Relaxed structures: Y5N

In Y5N, a fraction x of the N atoms was replaced by P. Every composition used one cell of 12 atoms with 2 of these sites, and the atoms and the lattice relaxed.

Y5N (C2/m), relaxed in PBEsol (our DFT code):
{"group": "C2/m", "cell": {"a": 6.018, "b": 3.474, "c": 14.814, "beta": 97.81}, "sites": [["N", "2d", 0, 0.5, 0.5], ["Y", "2a", 0, 0, 0], ["Y", "4i", 0.1022, 0.5, 0.8044], ["Y", "4i", 0.1968, 0, 0.5902]]}

Y5N (C2/m), relaxed in vdW-DF3-opt2 (Quantum ESPRESSO):
{"group": "C2/m", "cell": {"a": 6.041, "b": 3.487, "c": 14.841, "beta": 97.82}, "sites": [["N", "2d", 0, 0.5, 0.5], ["Y", "2a", 0, 0, 0], ["Y", "4i", 0.102, 0.5, 0.804], ["Y", "4i", 0.1971, 0, 0.5909]]}

Y10PN (P2/m), relaxed in vdW-DF3-opt2 (Quantum ESPRESSO):
{"group": "P2/m", "cell": {"a": 6.312, "b": 3.586, "c": 14.95, "beta": 98.35}, "sites": [["N", "1g", 0.5, 0, 0.5], ["P", "1f", 0, 0.5, 0.5], ["Y", "1a", 0, 0, 0], ["Y", "1e", 0.5, 0.5, 0], ["Y", "2m", 0.2305, 0, 0.6031], ["Y", "2m", 0.3948, 0, 0.1902], ["Y", "2n", 0.1034, 0.5, 0.8068], ["Y", "2n", 0.3242, 0.5, 0.4056]]}

Y10PN (P2/m), relaxed in HSE06 (our DFT code):
{"group": "P2/m", "cell": {"a": 6.414, "b": 3.646, "c": 15.216, "beta": 98.5}, "sites": [["N", "1g", 0.5, 0, 0.5], ["P", "1f", 0, 0.5, 0.5], ["Y", "1a", 0, 0, 0], ["Y", "1e", 0.5, 0.5, 0], ["Y", "2m", 0.23, 0, 0.5993], ["Y", "2m", 0.3974, 0, 0.1914], ["Y", "2n", 0.0998, 0.5, 0.8052], ["Y", "2n", 0.3244, 0.5, 0.4083]]}

Y5P (C2/m), relaxed in PBEsol (our DFT code):
{"group": "C2/m", "cell": {"a": 6.392, "b": 3.687, "c": 15.064, "beta": 98.18}, "sites": [["P", "2d", 0, 0.5, 0.5], ["Y", "2a", 0, 0, 0], ["Y", "4i", 0.1043, 0.5, 0.8119], ["Y", "4i", 0.2038, 0, 0.6103]]}
